Relaxed crystal structures

Dy2CdTe4 (Fd-3m), relaxed in r2SCAN+rVV10:
{"group": "Fd-3m", "origin": 2, "cell": {"a": 12.503}, "sites": [["Dy", "16c", 0, 0, 0], ["Cd", "8b", 0.375, 0.375, 0.375], ["Te", "32e", 0.2447, 0.2447, 0.2447]]}

GaTa4Te4Se4 (F-43m), relaxed in r2SCAN+rVV10:
{"group": "F-43m", "cell": {"a": 10.897}, "sites": [["Ga", "4a", 0, 0, 0], ["Ta", "16e", 0.4025, 0.4025, 0.4025], ["Te", "16e", 0.136, 0.136, 0.136], ["Se", "16e", 0.6311, 0.6311, 0.6311]]}

Ta4BTe8 (Pbam), relaxed in r2SCAN+rVV10:
{"group": "Pbam", "cell": {"a": 11.26, "b": 16.856, "c": 3.601}, "sites": [["Ta", "4g", 0.1614, 0.0746, 0], ["Ta", "4h", 0.0752, 0.9289, 0.5], ["B", "2a", 0, 0, 0], ["Te", "4g", 0.1209, 0.6721, 0], ["Te", "4g", 0.2053, 0.8278, 0], ["Te", "4h", 0.0908, 0.1902, 0.5], ["Te", "4h", 0.1926, 0.4934, 0.5]]}
